Relaxed structures: P213 RhSi(111) on C2/m Pt3Si(11-1)

3 cells of RhSi(111) on 4 of Pt3Si(11-1), with [11-2] along [1-10]; the film is strained by −1.8% and −4.3% in the plane and +3.1% along its normal. The learned potential PET-MAD placed the film on the substrate, for up to three pairs of terminations. DFT then relaxed up to 6 Å on each side of the interface, with the rest of the substrate held and the rest of the film rigid, and the same atoms of each slab alone.

The interface (72 Pt, 60 Rh and 84 Si atoms), relaxed in r2SCAN+rVV10:
216
Lattice="10.9789 0 0 5.3688 9.7327 0 0 0 40.32" pbc="T T F"
Pt 0.743 0.55 7.086
Pt 6.232 0.55 7.086
Pt 3.427 5.416 7.086
Pt 8.917 5.416 7.086
Si 3.998 1.022 7.219
Si 9.487 1.022 7.219
Si 6.682 5.888 7.219
Si 12.172 5.888 7.219
Pt 5.319 3.171 7.409
Pt 10.809 3.171 7.409
Pt 8.004 8.038 7.409
Pt 13.493 8.038 7.409
Pt 2.534 2.888 7.559
Pt 8.023 2.888 7.559
Pt 5.218 7.754 7.559
Pt 10.708 7.754 7.559
Pt 2.672 0.453 9.085
Pt 8.162 0.453 9.085
Pt 5.357 5.32 9.085
Pt 10.846 5.32 9.085
Si 6.566 2.346 9.406
Si 12.055 2.346 9.406
Si 9.25 7.213 9.406
Si 14.739 7.213 9.406
Pt 5.412 0.145 9.64
Pt 10.901 0.145 9.64
Pt 8.096 5.011 9.64
Pt 13.586 5.011 9.64
Pt 4.169 2.687 9.902
Pt 9.658 2.687 9.902
Pt 6.853 7.553 9.902
Pt 12.343 7.553 9.902
Pt 6.249 3.845 11.344
Pt 11.739 3.845 11.344
Pt 8.934 8.712 11.344
Pt 14.423 8.712 11.344
Pt 2.315 1.568 11.595
Pt 7.804 1.568 11.595
Si 3.87 4.335 11.593
Si 9.359 4.335 11.593
Pt 4.999 6.434 11.595
Pt 10.489 6.434 11.595
Si 6.554 9.202 11.593
Si 12.044 9.202 11.593
Pt 5.026 1.307 12.164
Pt 10.515 1.307 12.164
Pt 7.71 6.173 12.164
Pt 13.199 6.173 12.164
Pt 2.685 3.602 13.45
Pt 8.174 3.602 13.45
Pt 5.369 8.469 13.45
Pt 10.858 8.469 13.45
Pt 5.422 3.392 13.949
Pt 10.871 3.399 13.888
Pt 8.038 8.21 13.925
Pt 13.547 8.224 13.931
Si 3.906 0.503 14.076
Si 9.395 0.531 14.054
Si 6.638 5.459 14.13
Si 12.047 5.474 14.089
Pt 1.544 1.115 14.153
Pt 7.035 1.085 14.195
Pt 4.292 5.966 14.182
Pt 9.66 6.006 14.273
Pt 3.635 2.227 15.685
Pt 9.134 2.203 15.7
Pt 11.79 7.127 15.835
Pt 13.487 4.854 15.941
Pt 6.269 7.035 15.91
Si 11.594 2.31 16.028
Si 14.297 7.2 16.01
Pt 16.235 9.653 15.975
Si 6.107 2.288 16.061
Pt 7.898 4.74 16.133
Pt 10.752 9.654 16.109
Si 8.728 7.032 16.295
Pt 10.638 4.492 16.427
Pt 8.019 9.341 16.395
Pt 13.442 9.359 16.57
Pt 5.156 4.425 16.695
Pt 2.092 2.324 17.946
Pt 7.569 2.471 17.968
Pt 10.257 6.697 18.141
Si 1.214 0.138 18.235
Pt 4.957 1.869 18.213
Pt 3.754 6.419 18.173
Pt 10.278 2.344 18.26
Pt 12.437 5.021 18.382
Si 10.49 9.12 18.41
Si 9.157 4.5 18.462
Pt 15.448 9.104 18.488
Pt 7.689 7.608 18.585
Si 3.859 4.051 18.707
Pt 6.823 4.927 18.848
Si 8.035 0.47 18.89
Pt 12.539 7.973 19.02
Si 5.616 7.022 19.361
Pt 3.177 0.255 19.614
Si 11.907 3.331 19.862
Rh 6.121 2.602 20.618
Rh 8.818 5.805 20.568
Rh 3.295 2.804 20.735
Rh 4.747 5.232 20.691
Rh 11.611 5.748 20.836
Rh 10.365 8.317 20.782
Rh 6.075 8.97 20.754
Rh 10.355 1.834 20.916
Rh 14.193 9.246 20.892
Si 7.061 4.57 21.42
Si 8.101 1.801 21.515
Si 8.16 8.193 21.497
Si 4.557 0.858 21.576
Si 1.708 1.228 21.623
Si 9.914 4.037 21.601
Si 12.561 7.764 21.579
Si 13.634 5.048 21.653
Si 4.443 7.366 21.684
Rh 6.596 6.689 22.449
Rh 6.625 0.218 22.487
Rh 12.096 3.428 22.456
Si 4.766 3.475 22.563
Si 10.203 6.662 22.586
Si 10.309 0.217 22.678
Rh 6.936 2.839 23.423
Rh 8.601 5.061 23.442
Rh 3.178 1.81 23.481
Rh 4.194 5.697 23.504
Rh 12.403 6.044 23.545
Rh 14.05 8.31 23.547
Rh 9.621 8.929 23.474
Rh 6.881 9.293 23.493
Rh 9.704 2.488 23.553
Si 8.095 0.819 24.384
Si 5.378 1.212 24.384
Si 11.87 1.824 24.391
Si 2.582 4.032 24.381
Si 10.805 4.47 24.398
Si 6.344 5.068 24.364
Si 8.025 7.275 24.367
Si 5.297 7.701 24.395
Si 11.765 8.31 24.378
Rh 10.298 0.201 25.224
Rh 4.772 3.436 25.203
Rh 10.2 6.683 25.209
Si 2.972 0.207 25.379
Si 8.392 3.461 25.377
Si 13.868 6.698 25.409
Rh 6.812 1.816 26.283
Rh 2.377 2.453 26.276
Rh 10.604 2.808 26.287
Rh 12.261 5.06 26.283
Rh 7.827 5.697 26.276
Rh 5.074 6.052 26.287
Rh 6.732 8.304 26.283
Rh 13.276 8.941 26.276
Rh 10.523 9.297 26.287
Si 0.765 0.791 27.153
Si 9.026 1.203 27.171
Si 4.544 1.835 27.16
Si 6.214 4.035 27.153
Si 3.496 4.447 27.171
Si 9.993 5.079 27.16
Si 11.663 7.279 27.153
Si 8.945 7.691 27.171
Si 15.442 8.323 27.16
Rh 2.967 0.201 27.983
Rh 8.416 3.445 27.983
Rh 13.866 6.689 27.983
Si 6.618 0.213 28.163
Si 12.067 3.457 28.163
Si 6.538 6.701 28.163
Rh 6.026 2.487 29.035
Rh 3.298 2.796 29.049
Rh 11.475 5.731 29.035
Rh 8.747 6.04 29.049
Rh 5.946 8.976 29.035
Rh 14.196 9.284 29.049
Rh 10.437 1.803 29.054
Rh 4.907 5.047 29.054
Rh 10.357 8.292 29.054
Si 4.406 0.8 29.948
Si 1.692 1.211 29.947
Si 9.855 4.045 29.948
Si 7.141 4.456 29.947
Si 4.325 7.289 29.948
Si 12.59 7.7 29.947
Si 8.192 1.854 29.951
Si 13.641 5.098 29.951
Si 8.111 8.342 29.951
Rh 6.612 0.212 30.614
Rh 12.061 3.457 30.614
Rh 6.531 6.701 30.614
Si 10.263 0.217 30.946
Si 4.734 3.461 30.946
Si 10.183 6.705 30.946
Rh 3.026 1.84 31.815
Rh 9.734 2.554 31.82
Rh 6.955 2.737 31.812
Rh 8.476 5.084 31.815
Rh 4.204 5.798 31.82
Rh 12.405 5.981 31.812
Rh 13.925 8.329 31.815
Rh 9.653 9.042 31.82
Rh 6.875 9.226 31.812
Si 8.092 0.845 32.674
Si 5.274 1.262 32.707
Si 11.842 1.784 32.707
Si 2.562 4.089 32.674
Si 10.723 4.506 32.707
Si 6.312 5.028 32.707
Si 8.012 7.333 32.674
Si 5.193 7.75 32.707
Si 11.761 8.273 32.707
Rh 10.239 0.217 33.304
Rh 4.71 3.461 33.304
Rh 10.159 6.705 33.304

The strained slab of P213 RhSi(111) alone (60 Rh and 60 Si atoms), relaxed in r2SCAN+rVV10:
120
Lattice="10.9789 0 0 5.3688 9.7327 0 0 0 26.88" pbc="T T F"
Si 6.616 0.26 6.757
Si 12.066 3.504 6.757
Si 6.536 6.748 6.757
Rh 10.424 1.852 7.561
Rh 6.065 2.503 7.57
Rh 3.288 2.772 7.585
Rh 4.894 5.096 7.561
Rh 11.514 5.747 7.57
Rh 8.737 6.016 7.585
Rh 10.343 8.341 7.561
Rh 5.985 8.992 7.57
Rh 14.186 9.261 7.585
Si 4.442 0.792 8.248
Si 9.891 4.036 8.248
Si 4.361 7.28 8.248
Si 1.688 1.242 8.298
Si 8.178 1.819 8.277
Si 7.137 4.487 8.298
Si 13.628 5.063 8.277
Si 12.586 7.731 8.298
Si 8.098 8.307 8.277
Rh 6.607 0.212 9.252
Rh 12.056 3.457 9.252
Rh 6.527 6.701 9.252
Si 10.264 0.237 9.392
Si 4.734 3.481 9.393
Si 10.183 6.725 9.393
Rh 3.133 1.828 10.279
Rh 9.667 2.473 10.274
Rh 6.927 2.831 10.281
Rh 8.583 5.072 10.279
Rh 4.137 5.717 10.274
Rh 12.377 6.076 10.281
Rh 14.032 8.316 10.279
Rh 9.586 8.962 10.274
Rh 6.847 9.32 10.281
Si 8.073 0.815 11.153
Si 5.335 1.226 11.161
Si 11.838 1.843 11.152
Si 2.543 4.059 11.153
Si 10.784 4.47 11.161
Si 6.308 5.088 11.152
Si 7.992 7.303 11.153
Si 5.255 7.715 11.161
Si 11.757 8.332 11.152
Rh 10.264 0.218 11.975
Rh 4.734 3.462 11.975
Rh 10.183 6.706 11.975
Si 2.936 0.228 12.165
Si 8.385 3.472 12.165
Si 13.834 6.716 12.165
Rh 6.782 1.832 13.057
Rh 2.347 2.469 13.051
Rh 10.574 2.824 13.061
Rh 12.231 5.076 13.057
Rh 7.796 5.714 13.051
Rh 5.044 6.069 13.061
Rh 6.702 8.32 13.057
Rh 13.246 8.958 13.051
Rh 10.493 9.313 13.061
Si 0.735 0.807 13.927
Si 8.996 1.219 13.945
Si 4.513 1.851 13.935
Si 6.184 4.051 13.927
Si 3.466 4.463 13.945
Si 9.963 5.095 13.935
Si 11.633 7.295 13.927
Si 8.915 7.707 13.945
Si 15.412 8.339 13.935
Rh 2.937 0.217 14.757
Rh 8.386 3.461 14.757
Rh 13.835 6.705 14.757
Si 6.588 0.229 14.938
Si 12.037 3.474 14.938
Si 6.507 6.718 14.938
Rh 10.407 1.82 15.828
Rh 5.996 2.503 15.81
Rh 3.268 2.812 15.823
Rh 4.877 5.064 15.828
Rh 11.445 5.747 15.81
Rh 8.717 6.057 15.823
Rh 10.326 8.308 15.828
Rh 5.915 8.992 15.81
Rh 14.166 9.301 15.823
Si 4.376 0.817 16.723
Si 1.662 1.228 16.722
Si 8.162 1.87 16.726
Si 9.825 4.061 16.723
Si 7.111 4.472 16.722
Si 13.611 5.114 16.726
Si 4.295 7.305 16.723
Si 12.56 7.716 16.722
Si 8.081 8.358 16.726
Rh 6.582 0.229 17.389
Rh 12.031 3.473 17.389
Rh 6.501 6.717 17.389
Si 10.233 0.233 17.721
Si 4.703 3.478 17.721
Si 10.153 6.722 17.721
Rh 2.996 1.856 18.589
Rh 9.704 2.57 18.594
Rh 6.925 2.753 18.587
Rh 8.445 5.101 18.589
Rh 4.174 5.814 18.594
Rh 12.374 5.998 18.587
Rh 13.895 8.345 18.589
Rh 9.623 9.059 18.594
Rh 6.845 9.242 18.587
Si 8.062 0.861 19.448
Si 2.532 4.105 19.448
Si 7.981 7.349 19.448
Si 5.244 1.278 19.481
Si 11.811 1.8 19.481
Si 10.693 4.522 19.481
Si 6.282 5.045 19.481
Si 5.163 7.766 19.481
Si 11.731 8.289 19.481
Rh 10.209 0.233 20.078
Rh 4.68 3.477 20.078
Rh 10.129 6.721 20.078

The interface (72 Pt, 60 Rh and 84 Si atoms), relaxed in r2SCAN+rVV10:
216
Lattice="10.9789 0 0 5.3688 9.7327 0 0 0 40.32" pbc="T T F"
Pt 0.743 0.55 7.325
Pt 6.232 0.55 7.325
Pt 3.427 5.416 7.325
Pt 8.917 5.416 7.325
Si 3.998 1.022 7.459
Si 9.487 1.022 7.459
Si 6.682 5.888 7.459
Si 12.172 5.888 7.459
Pt 5.319 3.171 7.648
Pt 10.809 3.171 7.648
Pt 8.004 8.038 7.648
Pt 13.493 8.038 7.648
Pt 2.534 2.888 7.798
Pt 8.023 2.888 7.798
Pt 5.218 7.754 7.798
Pt 10.708 7.754 7.798
Pt 2.672 0.453 9.324
Pt 8.162 0.453 9.324
Pt 5.357 5.32 9.324
Pt 10.846 5.32 9.324
Si 6.566 2.346 9.646
Si 12.055 2.346 9.646
Si 9.25 7.213 9.646
Si 14.739 7.213 9.646
Pt 5.412 0.145 9.879
Pt 10.901 0.145 9.879
Pt 8.096 5.011 9.879
Pt 13.586 5.011 9.879
Pt 4.169 2.687 10.141
Pt 9.658 2.687 10.141
Pt 6.853 7.553 10.141
Pt 12.343 7.553 10.141
Pt 6.249 3.845 11.583
Pt 11.739 3.845 11.583
Pt 8.934 8.712 11.583
Pt 14.423 8.712 11.583
Pt 2.315 1.568 11.835
Pt 7.804 1.568 11.835
Si 3.87 4.335 11.832
Si 9.359 4.335 11.832
Pt 4.999 6.434 11.835
Pt 10.489 6.434 11.835
Si 6.554 9.202 11.832
Si 12.044 9.202 11.832
Pt 5.026 1.307 12.403
Pt 10.515 1.307 12.403
Pt 7.71 6.173 12.403
Pt 13.199 6.173 12.403
Pt 2.685 3.602 13.689
Pt 8.174 3.602 13.689
Pt 5.369 8.469 13.689
Pt 10.858 8.469 13.689
Si 3.694 0.68 14.184
Pt 5.36 3.346 14.162
Pt 10.834 3.426 14.174
Si 6.55 5.412 14.249
Pt 13.544 8.223 14.2
Pt 8.068 8.293 14.155
Si 9.447 0.561 14.337
Si 12.08 5.424 14.347
Pt 7.054 1.016 14.398
Pt 4.225 5.978 14.495
Pt 9.699 6.004 14.494
Pt 1.3 1.181 14.627
Pt 6.51 7.035 15.925
Pt 3.566 2.214 15.982
Si 6.893 2.803 15.955
Pt 9.211 2.162 16.077
Pt 11.782 7.045 16.086
Pt 10.238 9.364 16.095
Pt 13.46 4.794 16.298
Pt 15.79 9.303 16.32
Pt 8.074 4.813 16.409
Si 14.146 7.35 16.375
Si 8.943 7.363 16.425
Si 12.294 2.568 16.659
Pt 5.196 4.403 16.754
Pt 10.778 4.391 16.814
Pt 7.51 9.509 16.8
Pt 13.023 9.551 16.831
Pt 5.692 1.709 17.584
Pt 4.806 6.843 17.926
Pt 10.279 6.668 18.41
Pt 10.851 2.171 18.589
Pt 7.569 7.365 18.591
Pt 2.602 1.86 18.7
Pt 8.12 2.283 18.653
Si 9.229 4.466 18.711
Pt 12.987 7.278 18.706
Pt 9.595 9.366 18.735
Si 6.357 9.612 18.848
Pt 6.859 4.736 18.938
Pt 14.841 9.397 18.89
Si 4.653 3.26 18.985
Si 11.953 9.367 18.98
Pt 2.751 4.669 19.118
Si 4.754 5.633 19.9
Rh 11.153 4.543 20.102
Rh 5.71 1.499 20.294
Si 9.181 7.742 20.362
Rh 5.494 7.887 20.364
Si 9.23 1.389 20.472
Rh 0.471 0.805 21.103
Rh 2.163 2.988 21.244
Rh 8.658 3.635 21.164
Rh 14.093 6.832 21.241
Rh 11.391 7.162 21.204
Rh 13.024 9.458 21.214
Rh 3.278 0.393 21.262
Rh 5.847 4.044 21.339
Rh 7.544 6.25 21.29
Si 10.861 3.044 21.972
Si 12.565 5.175 22.013
Si 9.802 5.603 21.983
Si 7.078 1.983 22.119
Si 4.315 2.405 22.12
Si 7.016 8.513 22.085
Si 15.227 8.863 22.099
Si 10.784 9.498 22.064
Si 5.287 6.254 22.23
Rh 9.283 1.385 22.925
Rh 9.216 7.87 22.919
Rh 3.716 4.612 23.028
Si 1.934 1.378 23.055
Si 7.409 4.642 23.11
Si 12.805 7.864 23.098
Rh 9.581 3.981 23.947
Rh 6.894 0.389 23.999
Rh 4.142 0.744 24.008
Rh 5.794 2.996 24.011
Rh 12.307 3.618 23.968
Rh 11.218 6.208 23.968
Rh 6.813 6.902 24.028
Rh 4.028 7.254 24.018
Rh 5.711 9.495 23.971
Si 10.727 1.973 24.874
Si 8.007 2.394 24.887
Si 3.501 3.003 24.879
Si 5.196 5.221 24.898
Si 13.426 5.622 24.893
Si 8.971 6.252 24.866
Si 10.644 8.444 24.86
Si 7.926 8.891 24.877
Si 14.411 9.501 24.882
Rh 1.941 1.377 25.699
Rh 7.403 4.623 25.701
Rh 12.826 7.855 25.701
Si 5.592 1.388 25.889
Si 11.041 4.632 25.889
Si 5.511 7.876 25.889
Rh 10.533 0.387 26.774
Rh 7.78 0.743 26.784
Rh 9.438 2.994 26.78
Rh 5.003 3.632 26.774
Rh 2.251 3.987 26.784
Rh 3.908 6.238 26.78
Rh 10.453 6.876 26.774
Rh 7.7 7.231 26.784
Rh 9.357 9.483 26.78
Si 3.391 1.969 27.65
Si 11.652 2.381 27.668
Si 7.17 3.013 27.658
Si 8.84 5.213 27.65
Si 6.122 5.626 27.668
Si 12.619 6.258 27.658
Si 14.289 8.458 27.65
Si 11.571 8.87 27.668
Si 7.089 9.502 27.658
Rh 5.591 1.383 28.449
Rh 11.04 4.627 28.449
Rh 5.51 7.871 28.449
Si 9.243 1.39 28.652
Si 3.714 4.634 28.652
Si 9.163 7.878 28.652
Rh 3.21 0.423 29.542
Rh 8.659 3.667 29.542
Rh 14.109 6.911 29.542
Rh 0.471 0.724 29.556
Rh 2.075 2.989 29.556
Rh 5.92 3.968 29.556
Rh 7.525 6.233 29.556
Rh 11.369 7.212 29.556
Rh 12.974 9.477 29.556
Si 7.033 1.977 30.419
Si 4.315 2.393 30.422
Si 10.816 3.022 30.418
Si 12.482 5.221 30.419
Si 9.764 5.637 30.422
Si 5.286 6.267 30.418
Si 6.952 8.465 30.419
Si 15.213 8.881 30.422
Si 10.735 9.511 30.418
Rh 9.233 1.389 31.125
Rh 3.703 4.633 31.125
Rh 9.152 7.877 31.125
Si 1.911 1.398 31.527
Si 7.361 4.642 31.527
Si 12.81 7.886 31.527
Rh 6.918 0.389 32.327
Rh 4.073 0.714 32.32
Rh 5.726 3.072 32.324
Rh 12.367 3.633 32.327
Rh 9.522 3.958 32.32
Rh 11.175 6.316 32.324
Rh 6.837 6.878 32.327
Rh 3.992 7.202 32.32
Rh 5.646 9.56 32.324
Si 10.796 2.023 33.033
Si 7.879 2.47 33.036
Si 5.267 5.268 33.033
Si 13.328 5.714 33.036
Si 10.716 8.512 33.033
Si 7.798 8.958 33.036
Si 3.466 2.871 33.059
Si 8.915 6.115 33.059
Si 14.364 9.359 33.059

The strained slab of P213 RhSi(111) alone (60 Rh and 60 Si atoms), relaxed in r2SCAN+rVV10:
120
Lattice="10.9789 0 0 5.3688 9.7327 0 0 0 26.88" pbc="T T F"
Si 5.996 5.642 6.696
Rh 11.048 4.651 7.436
Rh 5.564 7.864 7.361
Rh 5.556 1.409 7.453
Si 9.258 1.392 7.5
Si 9.19 7.944 7.533
Rh 3.162 0.336 8.346
Rh 11.386 0.756 8.323
Rh 8.622 3.528 8.313
Rh 7.667 6.258 8.275
Rh 11.321 7.284 8.338
Rh 13.067 9.517 8.304
Rh 2.098 2.95 8.427
Rh 5.853 4.08 8.355
Rh 14.071 6.878 8.422
Si 7.026 1.974 9.137
Si 4.284 2.424 9.118
Si 10.806 3.011 9.094
Si 12.554 5.205 9.104
Si 9.789 5.592 9.13
Si 5.257 6.26 9.146
Si 6.98 8.446 9.119
Si 15.202 8.86 9.117
Si 10.749 9.49 9.096
Rh 3.72 4.618 10.047
Rh 9.249 1.382 10.054
Si 7.349 4.623 10.15
Rh 9.168 7.852 10.07
Si 1.912 1.394 10.193
Si 12.827 7.876 10.173
Rh 6.764 6.873 11.039
Rh 6.855 0.391 11.063
Rh 4.117 0.721 11.054
Rh 5.748 2.967 11.065
Rh 12.296 3.643 11.098
Rh 9.562 3.983 11.058
Rh 11.211 6.216 11.058
Rh 4.047 7.24 11.108
Rh 5.676 9.472 11.061
Si 3.485 3.007 11.944
Si 5.168 5.196 11.942
Si 8.934 6.244 11.95
Si 10.706 1.968 11.965
Si 7.969 2.387 11.964
Si 13.434 5.628 11.951
Si 10.625 8.45 11.962
Si 7.89 8.864 11.962
Si 14.385 9.494 11.957
Rh 1.921 1.363 12.771
Rh 7.369 4.615 12.767
Rh 12.811 7.861 12.77
Si 5.568 1.381 12.966
Si 11.017 4.625 12.966
Si 5.487 7.87 12.966
Rh 10.509 0.381 13.85
Rh 7.757 0.736 13.861
Rh 9.414 2.988 13.857
Rh 4.979 3.625 13.85
Rh 2.227 3.98 13.861
Rh 3.885 6.232 13.857
Rh 10.429 6.869 13.85
Rh 7.676 7.224 13.861
Rh 9.334 9.476 13.857
Si 3.367 1.962 14.727
Si 11.628 2.375 14.745
Si 7.146 3.007 14.734
Si 8.816 5.207 14.727
Si 6.098 5.619 14.745
Si 12.595 6.251 14.734
Si 14.265 8.451 14.727
Si 11.547 8.863 14.745
Si 7.065 9.495 14.734
Rh 5.567 1.376 15.526
Rh 11.016 4.62 15.526
Rh 5.486 7.864 15.526
Si 9.219 1.383 15.728
Si 3.69 4.627 15.728
Si 9.139 7.871 15.728
Rh 3.186 0.416 16.618
Rh 0.447 0.717 16.633
Rh 2.052 2.982 16.633
Rh 8.636 3.66 16.618
Rh 5.896 3.961 16.633
Rh 7.501 6.226 16.633
Rh 14.085 6.905 16.618
Rh 11.346 7.205 16.633
Rh 12.95 9.471 16.633
Si 7.009 1.97 17.496
Si 4.291 2.386 17.498
Si 10.792 3.016 17.494
Si 12.458 5.214 17.496
Si 9.74 5.63 17.498
Si 5.262 6.26 17.494
Si 6.929 8.459 17.496
Si 15.189 8.874 17.498
Si 10.711 9.504 17.494
Rh 9.209 1.382 18.202
Rh 3.679 4.627 18.202
Rh 9.129 7.871 18.202
Si 1.888 1.391 18.604
Si 7.337 4.635 18.604
Si 12.786 7.88 18.604
Rh 6.894 0.383 19.403
Rh 4.049 0.707 19.396
Rh 5.702 3.065 19.401
Rh 12.343 3.627 19.403
Rh 9.498 3.951 19.396
Rh 11.151 6.31 19.401
Rh 6.813 6.871 19.403
Rh 3.968 7.195 19.396
Rh 5.622 9.554 19.401
Si 10.773 2.017 20.11
Si 7.855 2.463 20.112
Si 3.442 2.864 20.136
Si 5.243 5.261 20.11
Si 13.304 5.707 20.112
Si 8.892 6.108 20.136
Si 10.692 8.505 20.11
Si 7.774 8.951 20.112
Si 14.341 9.353 20.136

The interface (72 Pt, 60 Rh and 84 Si atoms), relaxed in r2SCAN+rVV10:
216
Lattice="10.9789 0 0 5.3688 9.7327 0 0 0 40.32" pbc="T T F"
Pt 2.304 0.436 7.264
Pt 7.793 0.436 7.264
Pt 4.988 5.303 7.264
Pt 10.478 5.303 7.264
Si 6.675 2.482 7.53
Si 12.165 2.482 7.53
Pt 7.788 4.627 7.483
Pt 13.278 4.627 7.483
Si 9.36 7.348 7.53
Si 14.849 7.348 7.53
Pt 10.473 9.493 7.483
Pt 15.962 9.493 7.483
Pt 4.259 2.485 7.72
Pt 9.748 2.485 7.72
Pt 6.943 7.351 7.72
Pt 12.432 7.351 7.72
Si 3.747 4.311 9.332
Si 9.237 4.311 9.332
Si 6.432 9.178 9.332
Si 11.921 9.178 9.332
Pt 6.086 3.842 9.496
Pt 11.575 3.842 9.496
Pt 8.77 8.709 9.496
Pt 14.26 8.709 9.496
Pt 2.306 1.595 9.666
Pt 7.796 1.595 9.666
Pt 4.991 6.461 9.666
Pt 10.48 6.461 9.666
Pt 5.016 1.266 10.169
Pt 10.505 1.266 10.169
Pt 7.7 6.133 10.169
Pt 13.189 6.133 10.169
Pt 2.727 3.638 11.412
Pt 8.216 3.638 11.412
Pt 5.411 8.504 11.412
Pt 10.901 8.504 11.412
Pt 5.386 3.337 12.029
Pt 10.876 3.337 12.029
Pt 8.071 8.203 12.029
Pt 13.56 8.203 12.029
Si 3.914 0.581 12.106
Si 9.404 0.581 12.106
Si 6.599 5.447 12.106
Si 12.088 5.447 12.106
Pt 1.542 1.043 12.22
Pt 7.031 1.043 12.22
Pt 4.226 5.91 12.22
Pt 9.715 5.91 12.22
Pt 3.599 2.229 13.849
Pt 9.088 2.229 13.849
Pt 6.283 7.096 13.849
Pt 11.773 7.096 13.849
Pt 10.665 9.71 13.934
Si 6.715 2.692 13.964
Si 12.205 2.692 13.964
Pt 7.896 4.769 14.012
Si 9.4 7.558 13.964
Si 14.889 7.558 13.964
Pt 16.097 9.676 14.043
Pt 13.388 4.781 14.054
Pt 10.595 4.497 14.603
Pt 7.792 9.384 14.604
Pt 13.328 9.371 14.62
Pt 5.067 4.542 14.693
Pt 8.322 6.727 15.848
Pt 11.084 2.005 15.928
Pt 5.53 2.059 15.893
Pt 13.842 6.761 15.92
Pt 9.993 8.853 16.282
Pt 8.274 1.802 16.409
Pt 5.539 6.631 16.423
Pt 2.78 1.721 16.451
Pt 11.044 6.355 16.53
Si 6.574 8.834 16.508
Si 9.497 3.899 16.595
Si 12.328 8.46 16.564
Pt 12.664 4.193 16.748
Pt 7.146 4.349 16.676
Pt 15.242 9.295 16.667
Si 4.048 3.844 16.763
Si 4.096 0.59 17.988
Pt 6.368 0.564 17.962
Pt 8.188 8.239 18.151
Pt 0.855 0.669 18.53
Pt 9.034 5.548 18.522
Pt 3.379 5.662 18.452
Pt 10.694 3.196 18.573
Si 6.524 5.729 18.601
Si 9.395 0.806 18.744
Si 11.941 5.561 18.682
Pt 13.569 8.364 18.69
Pt 5.37 3.683 18.776
Pt 5.25 7.752 18.838
Pt 7.879 2.749 18.947
Pt 10.895 7.623 19.024
Pt 3.381 2.033 19.553
Si 8.032 9.53 20.055
Rh 12.706 3.955 20.261
Rh 7.335 0.573 20.425
Si 9.213 4.018 20.398
Rh 7.371 7.076 20.402
Si 14.625 7.056 20.475
Rh 9.765 1.71 21.028
Rh 6.957 4.433 21.201
Rh 4.19 4.824 21.217
Rh 10.702 5.641 21.182
Rh 1.487 1.28 21.422
Rh 5.316 2.262 21.391
Rh 12.435 7.792 21.358
Rh 9.649 8.2 21.398
Rh 5.269 8.713 21.41
Si 7.605 2.217 22.087
Si 3.107 2.848 22.136
Si 11.321 3.355 22.053
Si 13 5.51 22.065
Si 5.811 6.446 22.11
Si 5.853 0.07 22.191
Si 8.541 6.13 22.175
Si 14.054 9.396 22.155
Si 7.484 8.755 22.317
Rh 9.156 3.894 22.93
Rh 14.612 7.096 23.017
Rh 3.669 0.656 23.093
Si 5.487 3.874 23.137
Si 10.969 0.654 23.158
Si 10.976 7.125 23.182
Rh 8.829 1.304 24.026
Rh 3.284 4.509 24.023
Rh 11.528 4.883 24.012
Rh 7.097 5.491 24.039
Rh 6.081 1.642 24.087
Rh 1.62 2.297 24.069
Rh 8.768 7.742 24.107
Rh 5.995 8.089 24.11
Rh 12.572 8.772 24.078
Si 3.905 2.27 24.947
Si 10.402 2.893 24.945
Si 7.679 3.3 24.934
Si 9.375 5.481 24.942
Si 4.869 6.098 24.946
Si 13.139 6.53 24.933
Si 14.819 8.744 24.947
Si 2.216 0.059 24.963
Si 10.345 9.363 24.964
Rh 11.001 0.648 25.766
Rh 5.474 3.899 25.771
Rh 10.949 7.122 25.774
Si 7.362 0.633 25.958
Si 12.812 3.877 25.958
Si 7.282 7.122 25.958
Rh 2.421 1.633 26.843
Rh 8.966 2.271 26.849
Rh 7.871 4.878 26.843
Rh 3.436 5.515 26.849
Rh 13.32 8.122 26.843
Rh 8.885 8.759 26.849
Rh 5.174 1.278 26.853
Rh 10.623 4.523 26.853
Rh 5.093 7.767 26.853
Si 9.564 0.052 27.719
Si 11.234 2.252 27.727
Si 6.752 2.884 27.737
Si 4.034 3.296 27.719
Si 5.704 5.496 27.727
Si 12.201 6.128 27.737
Si 9.483 6.54 27.719
Si 11.153 8.74 27.727
Si 6.672 9.372 27.737
Rh 7.364 0.638 28.518
Rh 12.813 3.882 28.518
Rh 7.283 7.127 28.518
Si 3.711 0.631 28.721
Si 9.16 3.876 28.721
Si 14.61 7.12 28.721
Rh 1.504 1.297 29.625
Rh 9.744 1.598 29.611
Rh 5.349 2.276 29.625
Rh 6.954 4.542 29.625
Rh 4.214 4.842 29.611
Rh 10.799 5.521 29.625
Rh 12.403 7.786 29.625
Rh 9.664 8.087 29.611
Rh 5.269 8.765 29.625
Si 5.921 0.044 30.488
Si 7.588 2.243 30.486
Si 3.11 2.873 30.491
Si 11.371 3.288 30.488
Si 13.037 5.487 30.486
Si 8.559 6.117 30.491
Si 5.841 6.533 30.488
Si 7.508 8.731 30.486
Si 14.009 9.361 30.491
Rh 3.721 0.632 31.194
Rh 9.171 3.876 31.194
Rh 14.62 7.12 31.194
Si 11.043 0.623 31.596
Si 5.513 3.868 31.596
Si 10.962 7.112 31.596
Rh 8.882 1.307 32.389
Rh 6.037 1.632 32.396
Rh 1.699 2.193 32.393
Rh 3.352 4.552 32.389
Rh 11.486 4.876 32.396
Rh 7.148 5.437 32.393
Rh 8.801 7.796 32.389
Rh 5.956 8.12 32.396
Rh 12.597 8.682 32.393
Si 3.958 2.394 33.128
Si 10.525 2.795 33.105
Si 7.607 3.242 33.102
Si 9.408 5.639 33.128
Si 4.995 6.04 33.105
Si 13.056 6.486 33.102
Si 14.857 8.883 33.128
Si 10.444 9.284 33.105
Si 7.527 9.73 33.102
